Relaxed structures: P4/mmm FeNi(101) on Fm-3m Cu(111)

1 cell of FeNi(101) on 2 of Cu(111), with [010] along [10-1]; the film is strained by +1.0% and +1.0% in the plane and −1.1% along its normal. The learned potential PET-MAD placed the film on the substrate, for up to three pairs of terminations. DFT then relaxed up to 6 Å on each side of the interface, with the rest of the substrate held and the rest of the film rigid, and the same atoms of each slab alone.

The interface (12 Cu, 6 Fe and 6 Ni atoms), relaxed in r2SCAN+rVV10:
24
Lattice="2.5239 0 0 0 4.3716 0 0 0 35.84" pbc="T T F"
Cu 1.262 0.724 6.752
Cu 0.001 2.909 6.752
Cu 0 1.452 8.779
Cu 1.262 3.638 8.779
Cu 0.005 0.002 10.812
Cu 1.267 2.188 10.812
Cu 1.269 0.745 12.851
Cu 0.007 2.931 12.851
Cu 0.009 1.468 14.891
Cu 1.271 3.655 14.898
Cu 0.01 0.032 16.949
Cu 1.272 2.214 16.939
Ni 1.273 0.775 18.994
Fe 0.011 2.973 19.037
Fe 0.011 1.472 21.027
Ni 1.273 3.668 21.029
Fe 0.011 0.036 23.051
Ni 1.273 2.22 23.057
Ni 1.273 0.733 25.087
Fe 0.011 2.919 25.087
Fe 0.011 1.463 27.104
Ni 1.273 3.649 27.104
Fe 0.011 0.008 29.122
Ni 1.273 2.194 29.122

The slab of Fm-3m Cu(111) alone (12 Cu atoms), relaxed in r2SCAN+rVV10:
12
Lattice="2.5239 0 0 0 4.3716 0 0 0 24" pbc="T T F"
Cu 1.262 0.724 6.925
Cu 0.001 2.909 6.925
Cu 0 1.452 8.953
Cu 1.262 3.638 8.953
Cu 0.005 0.002 10.985
Cu 1.267 2.188 10.985
Cu 1.266 0.758 13.026
Cu 0.004 2.944 13.026
Cu 0.004 1.456 15.076
Cu 1.266 3.641 15.076
Cu 1.266 2.177 17.105
Cu 0.004 4.363 17.105

The strained slab of P4/mmm FeNi(101) alone (6 Fe and 6 Ni atoms), relaxed in r2SCAN+rVV10:
12
Lattice="2.5239 0 0 0 4.3716 0 0 0 24" pbc="T T F"
Fe 0.013 3.261 6.896
Ni 1.275 1.05 6.984
Ni 1.275 3.76 8.931
Fe 0.013 1.588 8.962
Fe 0.013 0.06 10.991
Ni 1.275 2.259 10.981
Ni 1.275 0.79 13.009
Fe 0.013 2.976 13.009
Fe 0.013 1.521 15.026
Ni 1.275 3.707 15.026
Fe 0.013 0.065 17.044
Ni 1.275 2.251 17.044
